Relaxed structures: Pnma Ni2Si(101) on P-3m1 CaZn2As2(0001)

2 cells of Ni2Si(101) on 4 of CaZn2As2(0001), with [010] along [1-100]; the film is strained by −3.2% and −3.3% in the plane and +4.5% along its normal. The learned potential PET-MAD placed the film on the substrate, for up to three pairs of terminations. DFT then relaxed up to 6 Å on each side of the interface, with the rest of the substrate held and the rest of the film rigid, and the same atoms of each slab alone.

The interface (32 As, 16 Ca, 48 Ni, 24 Si and 32 Zn atoms), relaxed in r2SCAN+rVV10:
152
Lattice="0 7.1596 0 -8.2672 0 0 0 0 51.84" pbc="T T F"
Zn -6.2 1.195 6.627
Zn -2.067 1.195 6.627
Zn -4.133 4.774 6.627
Zn 0 4.774 6.627
As -4.136 2.387 7.001
As -0.003 2.387 7.001
As -6.203 5.967 7.001
As -2.07 5.967 7.001
Ca -8.265 0.005 8.94
Ca -4.131 0.005 8.94
Ca -6.198 3.585 8.94
Ca -2.064 3.585 8.94
As -6.2 1.193 10.741
As -2.067 1.193 10.741
As -4.134 4.773 10.741
As 0 4.773 10.741
Zn -4.134 2.386 11.508
Zn 0 2.386 11.508
Zn -6.2 5.966 11.508
Zn -2.067 5.966 11.508
Zn -6.2 1.193 13.323
Zn -2.067 1.193 13.323
Zn -4.134 4.773 13.323
Zn 0 4.773 13.323
As -4.134 2.386 14.095
As 0 2.386 14.095
As -6.2 5.966 14.095
As -2.067 5.966 14.095
Ca -4.134 0 15.897
Ca 0 0 15.897
Ca -6.2 3.58 15.897
Ca -2.067 3.58 15.897
As -6.2 1.193 17.699
As -2.067 1.193 17.699
As -4.134 4.773 17.699
As 0 4.773 17.699
Zn -4.134 2.386 18.471
Zn 0 2.386 18.471
Zn -6.2 5.966 18.471
Zn -2.067 5.966 18.471
Zn -6.2 1.193 20.285
Zn -2.067 1.193 20.285
Zn -4.134 4.773 20.285
Zn 0 4.773 20.285
As -4.134 2.386 21.058
As 0 2.386 21.058
As -6.2 5.966 21.058
As -2.067 5.966 21.058
Ca -4.134 0 22.86
Ca 0 0 22.86
Ca -6.2 3.58 22.86
Ca -2.067 3.58 22.86
As -6.2 1.193 24.662
As -2.067 1.193 24.662
As -4.134 4.773 24.662
As 0 4.773 24.662
Zn -4.134 2.386 25.434
Zn 0 2.386 25.434
Zn -6.2 5.966 25.434
Zn -2.067 5.966 25.434
Zn -6.2 1.193 27.248
Zn -2.067 1.193 27.248
Zn -4.134 4.773 27.248
Zn 0 4.773 27.248
As -4.13 2.381 28.017
As -0.003 2.384 28.014
As -2.077 5.946 28.016
As -6.195 5.963 28.006
Ca -6.174 3.615 29.795
Ca -4.132 7.136 29.796
Ca -0.019 7.12 29.775
Ca -2.074 3.557 29.852
As -6.26 1.249 31.408
As -2.029 1.161 31.544
As -8.227 4.731 31.579
Zn -4.16 2.109 32.248
As -4.199 4.68 32.168
Zn -2.047 5.947 32.211
Zn -6.318 6.19 32.29
Zn -8.178 2.346 32.537
Ni -2.559 0.95 33.94
Ni -6.033 1.326 33.865
Ni -0.074 4.475 34.004
Ni -5.81 4.805 34.099
Ni -4.18 3.049 34.413
Si -1.74 2.974 34.438
Ni -2.672 4.999 34.38
Si -1.065 6.512 34.55
Ni -4.488 6.721 34.492
Ni -0.146 1.406 34.836
Si -6.875 6.652 34.904
Si -6.676 3.073 35.075
Si -4.345 1.352 35.792
Si -4.356 4.953 35.92
Ni -2.664 6.846 36.188
Ni -2.756 3.252 36.395
Ni -0.216 3.282 36.483
Ni -6.614 4.988 36.528
Ni -6.597 1.326 36.551
Ni -0.151 6.788 36.672
Si -1.442 1.445 36.889
Si -1.522 5.039 36.868
Ni -5.026 3.151 37.16
Ni -4.964 6.751 37.181
Ni -3.432 1.392 37.993
Ni -3.439 4.988 38.1
Si -6.984 3.186 38.219
Si -6.891 6.749 38.327
Ni -8.258 4.982 38.536
Ni -8.229 1.387 38.584
Ni -1.793 3.178 38.635
Ni -1.817 6.778 38.63
Ni -5.743 1.421 39.039
Ni -5.751 4.932 39.047
Si -4.043 3.169 39.286
Si -4.059 6.785 39.298
Si -1.656 1.388 40.102
Si -1.656 4.968 40.102
Ni -8.253 3.185 40.338
Ni -8.253 6.765 40.338
Ni -3.918 1.397 40.773
Ni -5.709 3.19 40.823
Ni -3.918 4.977 40.773
Ni -5.709 6.77 40.823
Si -7.042 1.397 41.026
Si -7.042 4.977 41.026
Ni -2.29 3.182 41.364
Ni -2.29 6.762 41.364
Ni -0.701 1.393 42.185
Ni -0.701 4.973 42.185
Si -4.245 3.182 42.596
Si -4.245 6.762 42.596
Ni -7.357 3.183 42.749
Ni -7.357 6.763 42.749
Ni -5.572 1.393 42.757
Ni -5.572 4.972 42.757
Ni -2.978 1.392 43.069
Ni -2.978 4.972 43.069
Si -1.313 3.182 43.521
Si -1.313 6.762 43.521
Si -7.207 1.393 44.396
Si -7.207 4.973 44.396
Ni -5.652 3.183 44.562
Ni -5.652 6.762 44.562
Ni -3.154 3.182 44.846
Ni -3.154 6.762 44.846
Ni -1.416 1.392 44.93
Ni -1.416 4.972 44.93
Si -4.389 1.392 45.066
Si -4.389 4.972 45.066
Ni -8.117 3.183 45.28
Ni -8.117 6.762 45.28

The strained slab of Pnma Ni2Si(101) alone (48 Ni and 24 Si atoms), relaxed in r2SCAN+rVV10:
72
Lattice="0 7.1596 0 -8.2672 0 0 0 0 25.6" pbc="T T F"
Ni -5.973 1.423 7.184
Ni -5.973 4.91 7.184
Si -1.704 3.166 7.254
Si -1.24 6.746 7.408
Ni -4.292 3.166 7.464
Ni -2.662 1.251 7.594
Ni -2.662 5.082 7.593
Ni -4.502 6.746 7.645
Ni -0.216 1.524 7.898
Ni -0.216 4.809 7.897
Si -6.954 6.746 7.892
Si -6.749 3.167 8.174
Si -4.491 1.41 8.943
Si -4.491 4.923 8.943
Ni -2.779 3.166 9.361
Ni -2.783 6.746 9.391
Ni -6.693 1.343 9.698
Ni -0.22 3.166 9.732
Ni -6.693 4.991 9.698
Ni -0.214 6.746 9.656
Si -1.538 1.373 9.913
Si -1.538 4.959 9.913
Ni -5.073 3.167 10.318
Ni -5.043 6.746 10.31
Ni -3.488 1.384 11.121
Ni -3.488 4.949 11.121
Si -7.016 3.167 11.421
Si -7.011 6.747 11.386
Ni -0.073 1.373 11.652
Ni -1.874 3.164 11.719
Ni -0.073 4.96 11.652
Ni -1.87 6.744 11.714
Ni -5.81 1.373 12.14
Ni -5.81 4.964 12.14
Si -4.097 3.168 12.411
Si -4.1 6.747 12.396
Si -1.743 1.37 13.198
Si -1.743 4.95 13.198
Ni -0.072 3.167 13.434
Ni -0.072 6.747 13.434
Ni -4.005 1.38 13.87
Ni -5.795 3.172 13.919
Ni -4.005 4.959 13.87
Ni -5.795 6.752 13.919
Si -7.128 1.379 14.122
Si -7.128 4.959 14.122
Ni -2.376 3.164 14.46
Ni -2.376 6.744 14.46
Ni -0.787 1.375 15.281
Ni -0.787 4.955 15.281
Si -4.331 3.165 15.692
Si -4.331 6.744 15.692
Ni -7.444 3.165 15.845
Ni -7.444 6.745 15.845
Ni -5.658 1.375 15.853
Ni -5.658 4.955 15.853
Ni -3.065 1.375 16.166
Ni -3.065 4.954 16.166
Si -1.399 3.164 16.617
Si -1.399 6.744 16.617
Si -7.293 1.375 17.492
Si -7.293 4.955 17.492
Ni -5.739 3.165 17.658
Ni -5.739 6.745 17.658
Ni -3.241 3.165 17.942
Ni -3.241 6.744 17.942
Ni -1.503 1.375 18.026
Ni -1.503 4.954 18.026
Si -4.476 1.375 18.162
Si -4.476 4.955 18.162
Ni -8.203 3.165 18.376
Ni -8.203 6.745 18.376

The interface (32 As, 16 Ca, 48 Ni, 24 Si and 32 Zn atoms), relaxed in r2SCAN+rVV10:
152
Lattice="0 7.1596 0 -8.2672 0 0 0 0 51.84" pbc="T T F"
Zn -6.2 1.195 6.528
Zn -2.067 1.195 6.528
Zn -4.133 4.774 6.528
Zn 0 4.774 6.528
As -4.136 2.387 6.901
As -0.003 2.387 6.901
As -6.203 5.967 6.901
As -2.07 5.967 6.901
Ca -8.265 0.005 8.841
Ca -4.131 0.005 8.841
Ca -6.198 3.585 8.841
Ca -2.064 3.585 8.841
As -6.2 1.193 10.642
As -2.067 1.193 10.642
As -4.134 4.773 10.642
As 0 4.773 10.642
Zn -4.134 2.386 11.409
Zn 0 2.386 11.409
Zn -6.2 5.966 11.409
Zn -2.067 5.966 11.409
Zn -6.2 1.193 13.224
Zn -2.067 1.193 13.224
Zn -4.134 4.773 13.224
Zn 0 4.773 13.224
As -4.134 2.386 13.996
As 0 2.386 13.996
As -6.2 5.966 13.996
As -2.067 5.966 13.996
Ca -4.134 0 15.798
Ca 0 0 15.798
Ca -6.2 3.58 15.798
Ca -2.067 3.58 15.798
As -6.2 1.193 17.6
As -2.067 1.193 17.6
As -4.134 4.773 17.6
As 0 4.773 17.6
Zn -4.134 2.386 18.372
Zn 0 2.386 18.372
Zn -6.2 5.966 18.372
Zn -2.067 5.966 18.372
Zn -6.2 1.193 20.186
Zn -2.067 1.193 20.186
Zn -4.134 4.773 20.186
Zn 0 4.773 20.186
As -4.134 2.386 20.959
As 0 2.386 20.959
As -6.2 5.966 20.959
As -2.067 5.966 20.959
Ca -4.134 0 22.761
Ca 0 0 22.761
Ca -6.2 3.58 22.761
Ca -2.067 3.58 22.761
As -6.2 1.193 24.562
As -2.067 1.193 24.562
As -4.134 4.773 24.562
As 0 4.773 24.562
Zn -4.134 2.386 25.335
Zn 0 2.386 25.335
Zn -6.2 5.966 25.335
Zn -2.067 5.966 25.335
Zn -6.2 1.193 27.149
Zn -2.067 1.193 27.149
Zn -4.134 4.773 27.149
Zn 0 4.773 27.149
As -4.139 2.391 27.913
As -0.002 2.378 27.928
As -6.203 5.958 27.9
As -2.055 5.964 27.911
Ca -4.118 7.146 29.62
Ca -6.236 3.612 29.749
Ca -2.075 3.583 29.691
Ca -8.247 7.153 29.746
As -6.099 1.02 31.397
As -0.117 4.737 31.448
As -4.23 4.902 31.6
Zn -4.137 2.407 31.798
As -1.915 1.407 31.93
Zn -2.059 6.091 32.054
Zn -7.786 2.439 32.44
Zn -6.621 5.627 32.758
Si -5.117 0.269 33.777
Si -4.967 3.69 33.874
Ni -3.468 5.545 33.927
Ni -3.362 1.798 33.999
Ni -0.754 5.285 33.986
Ni -0.888 1.94 34.31
Ni -7.166 3.688 34.447
Ni -7.311 0.18 34.475
Si -2.223 3.721 34.609
Si -1.954 7.15 34.572
Ni -5.629 5.566 35.072
Ni -5.57 1.956 35.159
Ni -3.979 0.145 35.843
Si -7.702 5.536 35.906
Si -7.611 1.968 35.99
Ni -4.042 3.767 35.971
Ni -0.677 3.732 36.261
Ni -2.396 5.53 36.325
Ni -0.649 0.205 36.382
Ni -2.44 1.953 36.409
Ni -6.383 0.149 36.909
Ni -6.414 3.781 36.914
Si -4.636 1.92 37.195
Si -4.672 5.575 37.153
Si -2.31 0.142 37.89
Si -2.275 3.759 37.888
Ni -0.587 1.999 38.112
Ni -0.577 5.523 38.072
Ni -4.516 0.155 38.648
Ni -4.506 3.762 38.61
Ni -6.336 1.957 38.668
Ni -6.335 5.545 38.685
Si -7.698 0.172 38.844
Si -7.677 3.757 38.873
Ni -2.901 1.952 39.177
Ni -2.894 5.532 39.212
Ni -1.36 0.163 40.041
Ni -1.36 3.743 40.041
Si -4.862 1.958 40.373
Si -4.862 5.538 40.373
Ni -6.191 0.168 40.568
Ni -8.006 1.958 40.562
Ni -6.191 3.748 40.568
Ni -8.006 5.537 40.562
Ni -3.671 0.168 41.061
Ni -3.671 3.747 41.061
Si -1.96 1.955 41.339
Si -1.96 5.535 41.339
Si -7.948 0.168 42.024
Si -7.948 3.748 42.024
Ni -6.223 1.959 42.313
Ni -6.223 5.539 42.313
Ni -1.915 0.166 42.804
Ni -1.915 3.746 42.804
Ni -3.648 1.959 42.864
Ni -3.648 5.538 42.864
Si -4.973 0.169 43.158
Si -4.973 3.749 43.158
Ni -0.321 1.956 43.273
Ni -0.321 5.536 43.273
Ni -6.978 0.167 44.113
Ni -6.978 3.747 44.113
Ni -5.339 1.956 44.687
Si -2.2 1.959 44.732
Ni -5.339 5.536 44.687
Si -2.2 5.539 44.732
Ni -3.473 0.169 44.804
Ni -3.473 3.749 44.804
Ni -0.873 0.168 45.11
Ni -0.873 3.748 45.11
Si -7.556 1.958 45.37
Si -7.556 5.538 45.37

The strained slab of Pnma Ni2Si(101) alone (48 Ni and 24 Si atoms), relaxed in r2SCAN+rVV10:
72
Lattice="0 7.1596 0 -8.2672 0 0 0 0 25.6" pbc="T T F"
Si -5.103 0.174 7.032
Si -5.103 3.754 7.032
Ni -3.51 1.964 7.249
Ni -3.51 5.544 7.249
Ni -0.918 1.964 7.534
Ni -0.918 5.544 7.534
Si -2.184 0.174 7.57
Si -2.184 3.754 7.57
Ni -7.279 0.174 7.684
Ni -7.279 3.754 7.684
Ni -5.655 1.964 8.292
Ni -5.655 5.544 8.292
Ni -4.05 0.174 9.111
Ni -4.05 3.754 9.111
Si -7.686 1.964 9.162
Si -7.686 5.544 9.162
Ni -0.774 0.174 9.437
Ni -0.774 3.754 9.437
Ni -2.487 1.964 9.599
Ni -2.487 5.544 9.599
Ni -6.448 0.174 10.109
Ni -6.448 3.754 10.109
Si -4.715 1.964 10.351
Si -4.715 5.544 10.351
Si -2.331 0.174 11.073
Si -2.331 3.753 11.073
Ni -0.612 1.964 11.261
Ni -0.612 5.544 11.261
Ni -4.55 0.174 11.819
Ni -4.55 3.754 11.819
Ni -6.385 1.964 11.86
Ni -6.385 5.544 11.86
Si -7.734 0.174 12.055
Si -7.734 3.754 12.055
Ni -2.932 1.963 12.38
Ni -2.932 5.543 12.38
Ni -1.406 0.171 13.226
Ni -1.406 3.751 13.226
Si -4.908 1.966 13.559
Si -4.908 5.546 13.559
Ni -8.052 1.966 13.747
Ni -8.052 5.545 13.747
Ni -6.237 0.176 13.753
Ni -6.237 3.756 13.753
Ni -3.717 0.176 14.247
Ni -3.717 3.756 14.247
Si -2.006 1.963 14.524
Si -2.006 5.543 14.524
Si -7.994 0.176 15.21
Si -7.994 3.756 15.21
Ni -6.268 1.967 15.499
Ni -6.268 5.547 15.499
Ni -1.961 0.174 15.99
Ni -3.693 1.967 16.05
Ni -1.961 3.754 15.99
Ni -3.693 5.546 16.05
Si -5.019 0.177 16.344
Si -5.019 3.757 16.344
Ni -0.366 1.964 16.458
Ni -0.366 5.544 16.458
Ni -7.024 0.175 17.298
Ni -7.024 3.755 17.298
Ni -5.385 1.964 17.873
Si -2.245 1.967 17.917
Ni -5.385 5.544 17.873
Si -2.245 5.547 17.917
Ni -3.519 0.177 17.99
Ni -3.519 3.757 17.99
Ni -0.918 0.176 18.296
Ni -0.918 3.756 18.296
Si -7.602 1.966 18.555
Si -7.602 5.546 18.555

The interface (32 As, 16 Ca, 48 Ni, 24 Si and 32 Zn atoms), relaxed in r2SCAN+rVV10:
152
Lattice="0 7.1596 0 -8.2672 0 0 0 0 53.76" pbc="T T F"
Zn -6.2 1.195 7.266
Zn -2.067 1.195 7.266
Zn -4.133 4.774 7.266
Zn 0 4.774 7.266
As -4.136 2.387 7.639
As -0.003 2.387 7.639
As -6.203 5.967 7.639
As -2.07 5.967 7.639
Ca -8.265 0.005 9.579
Ca -4.131 0.005 9.579
Ca -6.198 3.585 9.579
Ca -2.064 3.585 9.579
As -6.2 1.193 11.38
As -2.067 1.193 11.38
As -4.134 4.773 11.38
As 0 4.773 11.38
Zn -4.134 2.386 12.147
Zn 0 2.386 12.147
Zn -6.2 5.966 12.147
Zn -2.067 5.966 12.147
Zn -6.2 1.193 13.961
Zn -2.067 1.193 13.961
Zn -4.134 4.773 13.961
Zn 0 4.773 13.961
As -4.134 2.386 14.734
As 0 2.386 14.734
As -6.2 5.966 14.734
As -2.067 5.966 14.734
Ca -4.134 0 16.536
Ca 0 0 16.536
Ca -6.2 3.58 16.536
Ca -2.067 3.58 16.536
As -6.2 1.193 18.338
As -2.067 1.193 18.338
As -4.134 4.773 18.338
As 0 4.773 18.338
Zn -4.134 2.386 19.11
Zn 0 2.386 19.11
Zn -6.2 5.966 19.11
Zn -2.067 5.966 19.11
Zn -6.2 1.193 20.924
Zn -2.067 1.193 20.924
Zn -4.134 4.773 20.924
Zn 0 4.773 20.924
As -4.134 2.386 21.696
As 0 2.386 21.696
As -6.2 5.966 21.696
As -2.067 5.966 21.696
Ca -4.134 0 23.498
Ca 0 0 23.498
Ca -6.2 3.58 23.498
Ca -2.067 3.58 23.498
As -6.2 1.193 25.3
As -2.067 1.193 25.3
As -4.134 4.773 25.3
As 0 4.773 25.3
Zn -4.134 2.386 26.073
Zn 0 2.386 26.073
Zn -6.2 5.966 26.073
Zn -2.067 5.966 26.073
Zn -6.2 1.193 27.887
Zn -2.067 1.193 27.887
Zn -4.134 4.773 27.887
Zn 0 4.773 27.887
As -4.126 2.369 28.642
As -0.01 2.394 28.639
As -6.193 5.962 28.658
As -2.073 5.953 28.659
Ca -0.025 0.038 30.405
Ca -6.143 3.555 30.419
Ca -2.134 3.547 30.479
Ca -4.103 7.142 30.48
As -6.186 1.171 32.009
As -8.247 4.764 32.015
As -2.108 1.256 32.502
As -4.175 4.7 32.595
Zn -8.092 2.356 32.85
Zn -2.101 5.968 32.904
Zn -6.227 6.087 33.07
Zn -4.368 2.257 33.278
Si -0.242 4.465 34.408
Ni -3.11 0.811 34.785
Ni -1.244 2.475 34.836
Ni -3.142 4.429 34.821
Si -8.014 0.798 34.992
Ni -1.224 6.298 35.12
Ni -7.058 2.834 35.331
Ni -6.994 5.985 35.371
Si -5.301 0.766 35.532
Si -5.296 4.413 35.639
Si -3.079 2.575 36.245
Si -3.161 6.243 36.276
Ni -1.356 4.327 36.611
Ni -1.417 0.861 36.77
Ni -7.076 0.809 37.105
Ni -5.304 2.582 37.099
Ni -7.088 4.4 37.215
Ni -5.296 6.204 37.165
Si -0.143 2.606 37.344
Si -0.18 6.173 37.349
Ni -3.668 4.385 37.534
Ni -3.69 0.838 37.67
Ni -2.155 6.17 38.439
Ni -2.135 2.609 38.475
Si -5.622 0.81 38.848
Si -5.571 4.389 38.844
Ni -0.51 0.802 39.102
Ni -6.949 2.607 39.077
Ni -0.536 4.392 39.105
Ni -6.954 6.175 39.083
Ni -4.419 2.593 39.536
Ni -4.415 6.186 39.546
Si -2.763 4.39 39.749
Si -2.719 0.805 39.778
Si -0.393 2.595 40.583
Si -0.393 6.175 40.583
Ni -6.965 0.82 40.835
Ni -6.965 4.4 40.835
Ni -4.411 0.801 41.32
Ni -2.635 2.59 41.28
Ni -4.411 4.381 41.32
Ni -2.635 6.17 41.28
Si -5.748 2.599 41.5
Si -5.748 6.179 41.5
Ni -1.006 0.804 41.882
Ni -1.006 4.383 41.882
Ni -7.696 2.598 42.677
Ni -7.696 6.178 42.677
Si -2.963 0.806 43.104
Si -2.963 4.386 43.104
Ni -6.077 0.807 43.188
Ni -6.077 4.387 43.188
Ni -4.301 2.597 43.276
Ni -4.301 6.177 43.276
Ni -1.706 2.596 43.615
Ni -1.706 6.176 43.615
Si -0.011 0.807 44.06
Si -0.011 4.387 44.06
Si -6.184 2.598 44.654
Si -6.184 6.178 44.654
Ni -4.379 0.807 45.061
Ni -4.379 4.387 45.061
Ni -1.86 0.807 45.351
Ni -1.86 4.387 45.351
Ni -0.12 2.597 45.49
Ni -0.12 6.177 45.49
Si -3.084 2.597 45.686
Si -3.084 6.177 45.686
Ni -6.745 0.808 45.888
Ni -6.745 4.388 45.888
Ni -5.151 2.598 46.573
Ni -5.151 6.178 46.573

The strained slab of Pnma Ni2Si(101) alone (48 Ni and 24 Si atoms), relaxed in r2SCAN+rVV10:
72
Lattice="0 7.1596 0 -8.2672 0 0 0 0 25.6" pbc="T T F"
Si -0.2 4.374 6.864
Si -8.147 0.795 6.959
Ni -1.284 2.5 7.141
Ni -3.108 4.375 7.066
Ni -1.284 6.249 7.141
Ni -3.271 0.795 7.155
Ni -7.036 2.689 7.438
Ni -7.036 6.059 7.437
Si -5.468 0.795 7.545
Si -5.276 4.375 7.65
Si -3.18 2.601 8.453
Si -3.179 6.148 8.453
Ni -1.471 0.795 8.879
Ni -1.461 4.375 8.856
Ni -7.145 0.795 9.183
Ni -5.357 2.568 9.232
Ni -7.136 4.375 9.202
Ni -5.357 6.182 9.232
Si -0.209 2.585 9.419
Si -0.209 6.164 9.419
Ni -3.733 0.795 9.841
Ni -3.748 4.374 9.846
Ni -2.167 2.59 10.62
Ni -2.167 6.158 10.621
Si -5.696 0.797 10.934
Si -5.702 4.376 10.941
Ni -0.547 0.795 11.209
Ni -7.027 2.587 11.178
Ni -0.545 4.375 11.207
Ni -7.027 6.17 11.178
Ni -4.487 2.583 11.652
Ni -4.487 6.166 11.652
Si -2.762 0.793 11.922
Si -2.757 4.372 11.934
Si -0.457 2.585 12.703
Si -0.457 6.164 12.703
Ni -7.029 0.809 12.955
Ni -7.029 4.389 12.955
Ni -4.474 0.79 13.44
Ni -2.698 2.579 13.4
Ni -4.474 4.37 13.44
Ni -2.698 6.159 13.4
Si -5.811 2.588 13.62
Si -5.811 6.168 13.62
Ni -1.069 0.793 14.002
Ni -1.069 4.373 14.002
Ni -7.759 2.587 14.797
Ni -7.759 6.167 14.797
Si -3.027 0.796 15.224
Si -3.027 4.376 15.224
Ni -6.14 0.797 15.308
Ni -6.14 4.377 15.308
Ni -4.364 2.586 15.397
Ni -4.364 6.166 15.397
Ni -1.769 2.586 15.736
Ni -1.769 6.165 15.736
Si -0.074 0.797 16.18
Si -0.074 4.377 16.18
Si -6.247 2.588 16.774
Si -6.247 6.167 16.774
Ni -4.442 0.797 17.181
Ni -4.442 4.376 17.181
Ni -1.923 0.797 17.471
Ni -1.923 4.376 17.471
Ni -0.183 2.587 17.61
Ni -0.183 6.167 17.61
Si -3.147 2.586 17.806
Si -3.147 6.166 17.806
Ni -6.808 0.797 18.009
Ni -6.808 4.377 18.009
Ni -5.215 2.588 18.694
Ni -5.215 6.167 18.694
